Relaxed structures from a DFT study of interstitial Ni inside the layer in free-standing monolayer 2H-MoS2

They can include metastable forms and reference structures, such as a clean host or a free molecule. Learned potentials proposed many of the starting structures, and made any amorphous part.

A slab (Mo36NiS72, charge +2), relaxed in r2SCAN+rVV10:
109
Lattice="19.0338 0 0 -9.5169 16.4837 0 0 0 19" pbc="T T F"
S 15.71 2.04 7.834
S 8.336 15.322 7.755
S 3.187 1.82 7.941
S 6.323 1.836 7.94
S 9.451 1.857 7.94
S 1.579 4.555 7.944
S 4.743 4.581 7.938
S 7.893 4.594 7.94
S 11.046 4.628 7.937
S 14.206 4.699 7.919
S -3.154 7.329 7.937
S 0.014 7.313 7.941
S 3.174 7.318 7.942
S 6.33 7.327 7.94
S 9.502 7.333 7.938
S 12.69 7.354 7.933
S 7.944 10.048 7.942
S 11.166 10.018 7.932
S -4.707 10.052 7.935
S -1.549 10.058 7.941
S 1.614 10.073 7.944
S 4.776 10.076 7.942
S 9.681 12.659 7.919
S -6.249 12.765 7.934
S -3.123 12.795 7.937
S 0.023 12.811 7.94
S -7.745 15.507 7.939
S -4.688 15.539 7.93
S -1.602 15.558 7.933
S 1.474 15.571 7.92
S 4.558 15.632 7.913
S -0.006 1.784 7.959
S 12.568 1.902 7.953
S -1.598 4.556 7.97
S 3.206 12.844 7.962
S 6.401 12.824 7.957
Mo 9.453 0.012 9.5
Mo 12.489 0.029 9.5
Mo 15.289 0.476 9.499
Mo 1.584 2.716 9.5
Mo 17.388 2.692 9.5
Mo 4.747 2.753 9.5
Mo 7.884 2.765 9.5
Mo 11.014 2.803 9.5
Mo 14.16 2.929 9.5
Mo 0.004 5.482 9.5
Mo 3.163 5.484 9.5
Mo 6.319 5.502 9.5
Mo 9.474 5.519 9.5
Mo 15.831 5.516 9.5
Mo 12.638 5.556 9.5
Mo -4.738 8.239 9.5
Mo -1.565 8.229 9.5
Mo 1.599 8.235 9.5
Mo 4.756 8.244 9.5
Mo 7.921 8.233 9.5
Mo 11.112 8.226 9.5
Mo -6.283 10.946 9.501
Mo 9.591 10.894 9.501
Mo -3.13 10.97 9.501
Mo 0.029 10.983 9.5
Mo 3.201 10.997 9.5
Mo 6.367 10.982 9.5
Mo 8.145 13.529 9.5
Mo -7.814 13.655 9.501
Mo -4.693 13.708 9.501
Mo -1.563 13.727 9.5
Mo 1.581 13.754 9.5
Mo 4.783 13.797 9.5
Ni 7.373 15.764 9.5
Mo -9.306 16.399 9.5
Mo -6.236 16.461 9.501
Mo -3.157 16.479 9.5
S -0.006 1.784 11.041
S 12.569 1.902 11.047
S -1.598 4.556 11.031
S 3.206 12.844 11.039
S 6.401 12.825 11.044
S 3.187 1.82 11.06
S 6.323 1.836 11.061
S 9.451 1.857 11.061
S 1.579 4.555 11.057
S 4.743 4.581 11.062
S 7.893 4.594 11.061
S 11.046 4.628 11.064
S 14.206 4.699 11.082
S -3.154 7.329 11.064
S 0.014 7.313 11.06
S 3.174 7.318 11.059
S 6.33 7.327 11.061
S 9.502 7.333 11.063
S 12.69 7.354 11.068
S 7.944 10.048 11.059
S 11.166 10.018 11.07
S -4.707 10.052 11.066
S -1.549 10.058 11.06
S 1.614 10.073 11.057
S 4.776 10.076 11.059
S 9.681 12.66 11.082
S -6.249 12.765 11.068
S -3.123 12.795 11.064
S 0.024 12.811 11.061
S -7.745 15.507 11.062
S -4.688 15.539 11.071
S -1.602 15.558 11.068
S 1.474 15.571 11.081
S 4.558 15.632 11.087
S 15.71 2.039 11.166
S 8.335 15.322 11.245

A slab (Mo36NiS72, charge +2, net moment 2 μB), relaxed in r2SCAN+rVV10:
109
Lattice="19.0338 0 0 -9.5169 16.4837 0 0 0 19" pbc="T T F"
S 8.349 15.326 7.748
S 3.183 1.827 7.939
S 6.327 1.839 7.936
S 9.447 1.852 7.933
S 12.563 1.9 7.949
S 15.718 2.006 7.881
S 1.582 4.56 7.94
S 4.741 4.582 7.936
S 7.889 4.6 7.935
S 11.047 4.624 7.933
S 14.21 4.677 7.918
S -3.155 7.321 7.934
S 0.01 7.306 7.939
S 3.17 7.324 7.937
S 6.33 7.336 7.936
S 9.498 7.334 7.936
S 12.686 7.347 7.928
S -4.711 10.043 7.931
S 11.165 10.02 7.926
S -1.558 10.053 7.936
S 1.605 10.069 7.939
S 4.77 10.082 7.94
S 7.936 10.063 7.939
S 9.675 12.668 7.924
S -6.25 12.763 7.929
S -3.125 12.789 7.931
S 0.009 12.802 7.934
S -7.719 15.503 7.923
S -4.682 15.536 7.926
S -1.609 15.554 7.928
S 1.463 15.57 7.918
S 4.53 15.596 7.879
S -0.002 1.773 7.96
S -1.6 4.56 7.956
S 3.176 12.835 7.956
S 6.39 12.85 7.96
Mo 9.443 0.01 9.497
Mo 12.486 0.022 9.497
Mo 15.239 0.351 9.5
Mo 1.584 2.728 9.498
Mo 17.391 2.723 9.498
Mo 4.748 2.75 9.497
Mo 7.888 2.77 9.496
Mo 11.004 2.801 9.497
Mo 14.152 2.905 9.497
Mo -0.001 5.474 9.497
Mo 3.163 5.492 9.497
Mo 6.316 5.509 9.497
Mo 9.472 5.516 9.496
Mo 12.641 5.548 9.497
Mo 15.835 5.507 9.497
Mo -4.741 8.228 9.497
Mo -1.568 8.226 9.497
Mo 1.592 8.235 9.497
Mo 4.752 8.247 9.497
Mo 7.92 8.245 9.497
Mo 11.111 8.228 9.496
Mo -6.285 10.943 9.496
Mo 9.591 10.895 9.497
Mo -3.136 10.964 9.497
Mo 0.018 10.975 9.497
Mo 3.186 10.994 9.497
Mo 6.358 10.999 9.497
Mo 8.139 13.555 9.498
Mo -7.807 13.663 9.497
Mo -4.692 13.702 9.496
Mo -1.569 13.722 9.497
Mo 1.557 13.748 9.497
Mo 4.745 13.792 9.498
Ni 7.456 15.849 9.502
Mo -9.253 16.391 9.498
Mo -6.227 16.462 9.497
Mo -3.158 16.48 9.496
S -0.001 1.774 11.036
S 12.562 1.9 11.046
S -1.6 4.561 11.039
S 3.175 12.834 11.039
S 6.39 12.849 11.036
S 3.183 1.827 11.055
S 6.327 1.839 11.057
S 9.446 1.852 11.06
S 15.718 2.008 11.116
S 1.582 4.56 11.055
S 4.742 4.582 11.057
S 7.889 4.6 11.058
S 11.047 4.625 11.06
S 14.209 4.678 11.076
S -3.156 7.322 11.06
S 0.01 7.306 11.055
S 3.17 7.324 11.057
S 6.33 7.335 11.057
S 9.499 7.333 11.057
S 12.686 7.347 11.065
S -4.711 10.043 11.062
S 11.165 10.02 11.067
S -1.558 10.053 11.058
S 1.605 10.069 11.055
S 4.77 10.082 11.055
S 7.937 10.063 11.055
S 9.676 12.666 11.07
S -6.25 12.762 11.064
S -3.125 12.789 11.062
S 0.008 12.802 11.06
S -7.717 15.503 11.071
S -4.682 15.536 11.067
S -1.609 15.554 11.065
S 1.462 15.57 11.076
S 4.528 15.596 11.118
S 8.353 15.323 11.252

A slab (Mo36NiS72), relaxed in r2SCAN+rVV10:
109
Lattice="19.0338 0 0 -9.5169 16.4837 0 0 0 19" pbc="T T F"
S 8.354 15.32 7.731
S 3.178 1.824 7.945
S 6.326 1.837 7.939
S 9.455 1.855 7.939
S 15.719 2 7.88
S 1.572 4.555 7.943
S 4.739 4.584 7.94
S 7.894 4.598 7.94
S 11.051 4.619 7.938
S 14.215 4.674 7.922
S -3.156 7.324 7.936
S 0.009 7.31 7.942
S 3.17 7.325 7.942
S 6.329 7.337 7.94
S 9.501 7.337 7.939
S 12.693 7.341 7.932
S -4.707 10.045 7.933
S 11.171 10.015 7.928
S -1.554 10.054 7.938
S 1.605 10.073 7.941
S 4.769 10.092 7.943
S 7.939 10.068 7.945
S 9.681 12.665 7.926
S -6.243 12.761 7.931
S -3.122 12.789 7.933
S 0.01 12.807 7.936
S -7.715 15.501 7.927
S -4.675 15.536 7.928
S -1.598 15.556 7.932
S 1.474 15.571 7.922
S 4.544 15.61 7.881
S -0.021 1.765 7.971
S 12.579 1.894 7.954
S -1.606 4.564 7.956
S 3.178 12.845 7.956
S 6.39 12.863 7.969
Mo 9.454 0.011 9.498
Mo 12.501 0.02 9.499
Mo 15.29 0.334 9.501
Mo 1.571 2.724 9.498
Mo 17.36 2.732 9.499
Mo 4.748 2.752 9.498
Mo 7.888 2.767 9.498
Mo 11.016 2.796 9.499
Mo 14.163 2.899 9.499
Mo -0.006 5.479 9.498
Mo 3.156 5.489 9.498
Mo 6.317 5.508 9.498
Mo 9.477 5.519 9.498
Mo 12.646 5.543 9.498
Mo 15.835 5.513 9.499
Mo -4.738 8.233 9.498
Mo -1.57 8.229 9.498
Mo 1.591 8.238 9.498
Mo 7.92 8.245 9.498
Mo 11.117 8.224 9.497
Mo 4.753 8.254 9.498
Mo -6.28 10.941 9.497
Mo 9.603 10.895 9.497
Mo -3.132 10.965 9.497
Mo 0.019 10.98 9.498
Mo 3.183 11.001 9.498
Mo 6.355 11.008 9.498
Mo 8.144 13.544 9.498
Mo -7.799 13.659 9.497
Mo -4.685 13.702 9.497
Mo -1.568 13.722 9.498
Mo 1.559 13.749 9.499
Mo 4.733 13.817 9.499
Ni 7.489 15.818 9.502
Mo -9.249 16.387 9.498
Mo -6.221 16.454 9.497
Mo -3.15 16.479 9.497
S -0.02 1.764 11.027
S 12.579 1.894 11.045
S -1.605 4.565 11.042
S 3.177 12.844 11.041
S 6.391 12.863 11.028
S 3.178 1.823 11.05
S 6.325 1.837 11.056
S 9.454 1.855 11.058
S 15.718 2.001 11.12
S 1.572 4.555 11.053
S 4.739 4.583 11.055
S 7.894 4.598 11.055
S 11.051 4.62 11.058
S 14.215 4.675 11.075
S -3.157 7.325 11.06
S 0.009 7.31 11.055
S 3.17 7.325 11.053
S 6.329 7.337 11.055
S 9.501 7.337 11.056
S 12.693 7.342 11.064
S -4.707 10.046 11.061
S 11.171 10.015 11.066
S -1.554 10.055 11.057
S 1.605 10.072 11.055
S 4.769 10.092 11.053
S 7.94 10.068 11.05
S 9.683 12.665 11.068
S -6.243 12.761 11.062
S -3.123 12.789 11.061
S 0.01 12.807 11.059
S -7.714 15.5 11.068
S -4.675 15.536 11.066
S -1.599 15.555 11.064
S 1.473 15.571 11.075
S 4.543 15.609 11.119
S 8.359 15.317 11.269

A slab (Mo36NiS72), relaxed in r2SCAN+rVV10:
109
Lattice="19.0338 0 0 -9.5169 16.4837 0 0 0 19" pbc="T T F"
Ni 15.867 -0.001 7.46
S 0.009 1.835 8.413
S 3.178 1.831 8.423
S 6.345 1.831 8.425
S 9.513 1.83 8.423
S 12.683 1.835 8.413
S 15.864 1.893 8.363
S -1.58 4.591 8.422
S 1.588 4.584 8.423
S 4.759 4.579 8.425
S 7.93 4.579 8.425
S 11.101 4.583 8.423
S 14.27 4.591 8.422
S -3.172 7.329 8.426
S 0 7.33 8.426
S 3.171 7.327 8.426
S 6.344 7.325 8.425
S 9.517 7.326 8.425
S 12.689 7.329 8.426
S -4.757 10.073 8.427
S -1.587 10.074 8.427
S 1.583 10.072 8.426
S 4.755 10.07 8.423
S 7.933 10.068 8.423
S 11.106 10.07 8.425
S -6.341 12.819 8.426
S -3.172 12.82 8.427
S -0.003 12.819 8.426
S 3.165 12.81 8.422
S 6.345 12.812 8.413
S 9.526 12.808 8.421
S 4.707 15.537 8.364
S 7.989 15.535 8.363
S -7.916 15.566 8.421
S -4.754 15.566 8.426
S -1.589 15.566 8.426
S 1.574 15.567 8.422
Mo 0.013 0.006 9.97
Mo 3.178 0 9.981
Mo 6.345 0 9.983
Mo 9.513 -0.001 9.981
Mo 12.68 0.007 9.97
Mo 15.864 -0.001 9.983
Mo 1.59 2.749 9.974
Mo 4.76 2.748 9.98
Mo 7.931 2.747 9.98
Mo 11.101 2.748 9.974
Mo -1.574 2.753 9.97
Mo 14.265 2.753 9.97
Mo -3.172 5.496 9.979
Mo 0.002 5.499 9.981
Mo 3.173 5.495 9.981
Mo 6.345 5.494 9.98
Mo 9.516 5.494 9.98
Mo 12.688 5.498 9.981
Mo -4.759 8.243 9.983
Mo -1.586 8.243 9.983
Mo 1.586 8.243 9.983
Mo 4.758 8.241 9.981
Mo 7.931 8.24 9.98
Mo 11.103 8.241 9.982
Mo -6.344 10.988 9.983
Mo -3.172 10.989 9.983
Mo -0.001 10.989 9.984
Mo 3.169 10.986 9.981
Mo 6.345 10.986 9.974
Mo 9.52 10.985 9.98
Mo -7.928 13.735 9.978
Mo -4.757 13.736 9.983
Mo -1.587 13.736 9.983
Mo 1.585 13.736 9.979
Mo 4.76 13.724 9.97
Mo 7.932 13.723 9.969
S 0.002 1.832 11.528
S 3.172 1.833 11.535
S 6.345 1.832 11.537
S 9.519 1.832 11.534
S 12.689 1.832 11.528
S 15.863 1.828 11.514
S -1.585 4.578 11.534
S 1.587 4.577 11.535
S 4.759 4.579 11.537
S 7.931 4.578 11.537
S 11.103 4.577 11.535
S 14.275 4.578 11.534
S -3.173 7.325 11.538
S 0 7.327 11.539
S 3.173 7.326 11.538
S 6.344 7.326 11.537
S 9.516 7.325 11.537
S 12.689 7.326 11.539
S -4.758 10.073 11.539
S -1.587 10.074 11.54
S 1.586 10.073 11.54
S 4.76 10.074 11.535
S 7.929 10.073 11.535
S 11.104 10.072 11.539
S -6.345 12.821 11.537
S -3.172 12.82 11.539
S 0.001 12.822 11.538
S 3.174 12.821 11.534
S 6.345 12.819 11.528
S 9.517 12.819 11.534
S -7.929 15.568 11.534
S -4.757 15.568 11.539
S -1.586 15.568 11.539
S 1.588 15.569 11.534
S 4.763 15.57 11.514
S 7.93 15.569 11.515

A slab (Mo36NiS72, charge +1, net moment 1 μB), relaxed in r2SCAN+rVV10:
109
Lattice="19.0338 0 0 -9.5169 16.4837 0 0 0 19" pbc="T T F"
S 8.358 15.319 7.749
S 15.714 2.015 7.892
S 14.211 4.685 7.936
S 11.169 10.019 7.946
S 9.682 12.667 7.94
S -6.243 12.763 7.948
S -7.716 15.502 7.939
S -4.679 15.539 7.946
S 1.461 15.571 7.936
S 4.524 15.606 7.894
S -0.002 1.775 7.973
S 3.188 1.826 7.958
S 6.327 1.839 7.956
S 9.45 1.857 7.956
S 12.572 1.9 7.971
S -1.597 4.56 7.975
S 1.582 4.559 7.957
S 4.744 4.586 7.956
S 7.895 4.6 7.958
S 11.048 4.624 7.956
S -3.155 7.323 7.955
S 0.012 7.31 7.957
S 3.175 7.325 7.957
S 6.332 7.336 7.956
S 9.502 7.338 7.956
S 12.69 7.347 7.95
S -4.708 10.046 7.952
S -1.553 10.055 7.957
S 1.606 10.071 7.957
S 4.773 10.088 7.958
S 7.944 10.063 7.957
S -3.124 12.791 7.952
S 0.01 12.807 7.955
S 3.182 12.841 7.975
S 6.391 12.851 7.974
S -1.604 15.557 7.95
Mo 9.447 0.013 9.517
Mo 12.483 0.018 9.515
Mo 15.243 0.359 9.509
Mo 1.584 2.725 9.512
Mo 17.391 2.717 9.511
Mo 4.751 2.755 9.515
Mo 7.887 2.769 9.517
Mo 11.011 2.8 9.517
Mo 14.158 2.916 9.515
Mo 0.002 5.478 9.514
Mo 3.163 5.491 9.514
Mo 6.32 5.51 9.516
Mo 9.476 5.522 9.517
Mo 12.644 5.548 9.517
Mo 15.836 5.508 9.515
Mo -4.739 8.233 9.517
Mo -1.567 8.227 9.516
Mo 1.596 8.237 9.515
Mo 7.921 8.245 9.515
Mo 11.114 8.228 9.516
Mo 4.757 8.252 9.514
Mo -6.282 10.945 9.516
Mo 9.596 10.898 9.514
Mo -3.132 10.966 9.516
Mo 0.022 10.98 9.516
Mo 3.187 10.997 9.514
Mo 6.364 11.003 9.512
Mo 8.141 13.559 9.506
Mo -7.801 13.663 9.512
Mo -4.689 13.705 9.516
Mo -1.569 13.724 9.517
Mo 1.56 13.752 9.515
Mo 4.754 13.801 9.512
Ni 7.449 15.844 9.494
Mo -9.259 16.39 9.507
Mo -6.228 16.461 9.514
Mo -3.155 16.481 9.516
S -0.002 1.772 11.046
S 6.393 12.853 11.046
S 3.185 1.826 11.069
S 6.325 1.839 11.076
S 9.45 1.857 11.078
S 12.574 1.899 11.061
S 15.717 2.011 11.132
S -1.596 4.557 11.051
S 1.581 4.557 11.069
S 4.743 4.586 11.074
S 7.894 4.6 11.076
S 11.048 4.624 11.078
S 14.213 4.684 11.096
S -3.154 7.322 11.077
S 0.013 7.309 11.072
S 3.175 7.325 11.071
S 6.331 7.337 11.074
S 9.501 7.339 11.076
S 12.69 7.347 11.084
S -4.708 10.047 11.081
S 11.167 10.021 11.085
S -1.553 10.054 11.075
S 1.608 10.071 11.072
S 4.775 10.09 11.069
S 7.942 10.065 11.07
S 9.677 12.673 11.083
S -6.247 12.765 11.081
S -3.125 12.791 11.081
S 0.012 12.807 11.077
S 3.185 12.841 11.052
S -7.723 15.504 11.083
S -4.682 15.539 11.085
S -1.605 15.557 11.084
S 1.463 15.57 11.096
S 4.529 15.604 11.13
S 8.343 15.327 11.251

A slab (Mo36NiS72), relaxed in HSE06:
109
Lattice="18.902 0 0 -9.451 16.3696 0 0 0 19" pbc="T T F"
S 8.316 15.204 7.751
S 6.28 1.826 7.949
S 15.596 1.996 7.894
S 4.705 4.553 7.95
S 14.113 4.648 7.933
S -3.134 7.272 7.947
S 6.284 7.288 7.949
S 9.434 7.288 7.949
S 12.605 7.292 7.942
S 11.097 9.944 7.935
S -4.671 9.973 7.941
S -1.541 9.984 7.948
S 9.623 12.573 7.932
S -6.193 12.669 7.937
S -3.097 12.699 7.941
S 0.012 12.719 7.946
S -7.654 15.389 7.933
S -4.64 15.428 7.936
S -1.588 15.448 7.942
S 1.457 15.464 7.933
S 4.497 15.509 7.894
S -0.021 1.748 7.983
S 3.155 1.811 7.954
S 9.386 1.843 7.95
S 12.487 1.885 7.968
S -1.597 4.528 7.968
S 1.56 4.524 7.953
S 7.837 4.568 7.951
S 10.972 4.59 7.95
S 0.009 7.258 7.952
S 3.148 7.275 7.952
S 1.595 10.004 7.951
S 4.737 10.025 7.952
S 7.884 10.001 7.954
S 3.158 12.761 7.968
S 6.351 12.78 7.981
Mo 9.383 0.011 9.502
Mo 12.405 0.022 9.504
Mo 15.178 0.335 9.505
Mo 1.559 2.706 9.499
Mo 4.713 2.734 9.499
Mo 7.83 2.749 9.501
Mo 17.235 2.708 9.502
Mo 10.935 2.78 9.503
Mo 14.059 2.888 9.504
Mo -0.007 5.439 9.5
Mo 3.134 5.452 9.499
Mo 6.271 5.472 9.499
Mo 9.409 5.484 9.501
Mo 12.557 5.509 9.502
Mo 15.724 5.475 9.502
Mo -4.704 8.176 9.499
Mo -1.558 8.171 9.5
Mo 1.58 8.182 9.499
Mo 4.721 8.199 9.499
Mo 7.864 8.191 9.498
Mo 11.041 8.168 9.498
Mo 9.54 10.819 9.496
Mo -6.232 10.864 9.496
Mo -3.108 10.888 9.498
Mo 0.021 10.905 9.499
Mo 3.163 10.927 9.5
Mo 6.311 10.935 9.498
Mo 8.102 13.451 9.498
Mo -7.736 13.559 9.495
Mo -4.65 13.606 9.496
Mo -1.556 13.627 9.499
Mo 1.547 13.656 9.501
Mo 4.701 13.73 9.502
Ni 7.424 15.714 9.502
Mo -9.178 16.265 9.498
Mo -6.176 16.338 9.497
Mo -3.129 16.364 9.499
S -0.018 1.746 11.018
S 3.155 1.809 11.042
S 6.279 1.825 11.05
S 12.486 1.885 11.04
S -1.596 4.529 11.035
S 1.561 4.524 11.047
S 4.704 4.553 11.049
S 7.836 4.569 11.05
S 0.01 7.258 11.048
S 3.149 7.275 11.046
S 6.284 7.289 11.048
S 9.434 7.29 11.049
S 1.595 10.004 11.047
S 4.738 10.025 11.046
S 7.886 10.002 11.041
S 3.158 12.759 11.034
S 6.354 12.779 11.018
S 9.384 1.843 11.053
S 15.598 1.997 11.115
S 10.971 4.592 11.053
S 14.113 4.65 11.072
S -3.134 7.275 11.054
S 12.604 7.295 11.058
S 11.097 9.946 11.058
S -4.673 9.976 11.054
S -1.542 9.985 11.05
S 9.626 12.572 11.059
S -6.194 12.669 11.054
S -3.1 12.7 11.054
S 0.01 12.718 11.054
S -7.652 15.386 11.059
S -4.641 15.427 11.058
S -1.591 15.447 11.058
S 1.455 15.463 11.072
S 4.497 15.506 11.113
S 8.321 15.201 11.249

A slab (Mo36NiS72, charge -1, net moment 1 μB), relaxed in r2SCAN+rVV10:
109
Lattice="19.0338 0 0 -9.5169 16.4837 0 0 0 19" pbc="T T F"
Ni 15.863 -0.001 7.459
S 0.01 1.836 8.413
S 3.179 1.832 8.427
S 6.346 1.83 8.431
S 9.513 1.831 8.427
S 12.681 1.836 8.413
S 15.863 1.892 8.361
S -1.581 4.593 8.423
S 1.589 4.583 8.427
S 4.761 4.58 8.431
S 7.93 4.579 8.43
S 11.101 4.583 8.427
S 14.271 4.593 8.423
S -3.172 7.33 8.431
S 0.001 7.331 8.432
S 3.171 7.327 8.431
S 6.345 7.324 8.431
S 9.519 7.327 8.431
S 12.689 7.331 8.432
S -4.756 10.074 8.434
S -1.588 10.074 8.434
S 1.582 10.07 8.432
S 4.756 10.069 8.427
S 7.934 10.068 8.427
S 11.107 10.07 8.432
S -6.34 12.818 8.431
S -3.172 12.818 8.434
S -0.003 12.819 8.431
S 3.163 12.809 8.423
S 6.346 12.81 8.413
S 9.528 12.808 8.424
S 4.706 15.536 8.362
S 7.985 15.536 8.362
S -7.915 15.565 8.423
S -4.753 15.566 8.432
S -1.59 15.566 8.431
S 1.572 15.565 8.423
Mo 0.013 0.008 9.967
Mo 3.177 0 9.982
Mo 6.346 0 9.986
Mo 9.514 -0.001 9.982
Mo 12.679 0.008 9.966
Mo 15.862 -0.001 9.98
Mo 1.589 2.748 9.974
Mo 4.76 2.747 9.983
Mo 7.931 2.747 9.983
Mo 11.102 2.748 9.973
Mo -1.572 2.753 9.966
Mo 14.263 2.753 9.966
Mo -3.172 5.496 9.979
Mo 0.002 5.498 9.982
Mo 3.173 5.495 9.983
Mo 6.345 5.494 9.984
Mo 9.517 5.495 9.983
Mo 12.688 5.498 9.982
Mo -4.758 8.242 9.987
Mo -1.586 8.242 9.987
Mo 1.586 8.242 9.986
Mo 4.758 8.241 9.983
Mo 7.931 8.24 9.983
Mo 11.103 8.241 9.986
Mo -6.343 10.989 9.987
Mo -3.172 10.989 9.988
Mo -0.001 10.989 9.987
Mo 3.17 10.986 9.982
Mo 6.345 10.987 9.974
Mo 9.519 10.985 9.982
Mo -7.928 13.735 9.979
Mo -4.757 13.736 9.987
Mo -1.586 13.736 9.987
Mo 1.585 13.735 9.979
Mo 4.761 13.722 9.967
Mo 7.931 13.722 9.967
S 0.001 1.832 11.523
S 3.17 1.833 11.534
S 6.346 1.831 11.538
S 9.521 1.833 11.533
S 12.689 1.832 11.523
S 15.862 1.827 11.508
S -1.586 4.576 11.531
S 1.586 4.575 11.533
S 4.76 4.579 11.537
S 7.931 4.579 11.537
S 11.104 4.575 11.533
S 14.277 4.577 11.531
S -3.172 7.322 11.538
S 0.001 7.326 11.539
S 3.172 7.326 11.538
S 6.345 7.325 11.537
S 9.517 7.326 11.538
S 12.688 7.326 11.539
S -4.757 10.074 11.541
S -1.586 10.074 11.541
S 1.587 10.073 11.539
S 4.761 10.076 11.534
S 7.928 10.075 11.534
S 11.103 10.072 11.539
S -6.347 12.822 11.538
S -3.172 12.82 11.541
S 0.004 12.823 11.538
S 3.174 12.822 11.531
S 6.345 12.819 11.523
S 9.517 12.821 11.532
S -7.931 15.568 11.531
S -4.757 15.569 11.539
S -1.586 15.569 11.539
S 1.589 15.568 11.531
S 4.763 15.57 11.508
S 7.928 15.569 11.508

A slab (Mo36NiS72, charge -1, net moment 1 μB), relaxed in r2SCAN+rVV10:
109
Lattice="19.0338 0 0 -9.5169 16.4837 0 0 0 19" pbc="T T F"
Ni 17.448 0.915 7.596
S 0.133 1.908 8.105
S 15.727 1.908 8.104
S 7.93 15.412 8.104
S -1.587 4.626 8.208
S -7.89 15.543 8.209
S 4.719 15.545 8.209
S 3.217 1.84 8.251
S 6.357 1.832 8.283
S 9.504 1.834 8.283
S 12.642 1.84 8.252
S 1.616 4.613 8.251
S 4.774 4.587 8.284
S 7.93 4.582 8.296
S 11.088 4.586 8.285
S 14.246 4.614 8.252
S -3.178 7.345 8.263
S 0.006 7.347 8.263
S 3.18 7.336 8.283
S 6.347 7.323 8.296
S 9.515 7.324 8.296
S 12.68 7.336 8.283
S -4.756 10.074 8.279
S -1.587 10.08 8.276
S 1.585 10.073 8.279
S 4.755 10.06 8.283
S 7.93 10.056 8.285
S 11.107 10.06 8.283
S -6.33 12.806 8.263
S -3.167 12.816 8.276
S -0.004 12.818 8.276
S 3.157 12.806 8.263
S 6.329 12.775 8.252
S 9.534 12.777 8.252
S -4.737 15.562 8.263
S -1.587 15.566 8.279
S 1.566 15.561 8.263
Mo -1.59 2.768 9.702
Mo -9.501 16.469 9.702
Mo 6.33 16.475 9.701
Mo 3.18 -0.001 9.794
Mo 4.769 2.749 9.83
Mo 7.93 2.747 9.845
Mo 11.091 2.749 9.83
Mo 1.616 2.764 9.786
Mo 14.246 2.763 9.787
Mo -3.174 5.501 9.794
Mo 0.004 5.501 9.794
Mo 3.18 5.502 9.83
Mo 6.347 5.495 9.85
Mo 9.514 5.495 9.85
Mo 12.682 5.502 9.831
Mo -4.759 8.245 9.832
Mo -1.586 8.244 9.822
Mo 1.586 8.245 9.832
Mo 4.759 8.241 9.845
Mo 7.93 8.239 9.85
Mo 11.103 8.241 9.845
Mo -6.342 10.987 9.832
Mo -3.171 10.989 9.833
Mo 0 10.989 9.832
Mo 3.17 10.987 9.831
Mo 6.341 10.977 9.83
Mo 9.52 10.978 9.831
Mo -7.925 13.73 9.794
Mo -4.756 13.734 9.822
Mo -1.586 13.735 9.832
Mo 1.584 13.734 9.822
Mo 4.753 13.73 9.794
Mo 7.93 13.703 9.787
Mo -3.17 16.481 9.832
Mo -0.002 16.482 9.831
Mo 3.165 16.482 9.794
S -0.018 1.82 11.252
S 15.879 1.819 11.254
S -1.587 4.546 11.316
S -7.959 15.583 11.316
S 4.789 15.585 11.315
S 7.929 15.588 11.254
S 3.163 1.826 11.357
S 6.342 1.825 11.392
S 9.52 1.826 11.392
S 12.697 1.826 11.357
S 1.577 4.573 11.357
S 4.754 4.576 11.393
S 7.93 4.576 11.404
S 11.108 4.574 11.393
S 14.285 4.574 11.357
S -3.167 7.312 11.371
S -0.004 7.313 11.371
S 3.165 7.326 11.392
S 6.342 7.326 11.404
S 9.519 7.327 11.404
S 12.694 7.326 11.392
S -4.755 10.074 11.388
S -1.587 10.07 11.384
S 1.585 10.073 11.387
S 4.756 10.078 11.393
S 7.93 10.079 11.393
S 11.106 10.077 11.392
S -6.354 12.831 11.371
S -3.175 12.821 11.384
S 0.004 12.822 11.384
S 3.18 12.832 11.371
S 6.344 12.829 11.358
S 9.518 12.831 11.358
S -4.771 15.57 11.371
S -1.587 15.566 11.387
S 1.6 15.568 11.371
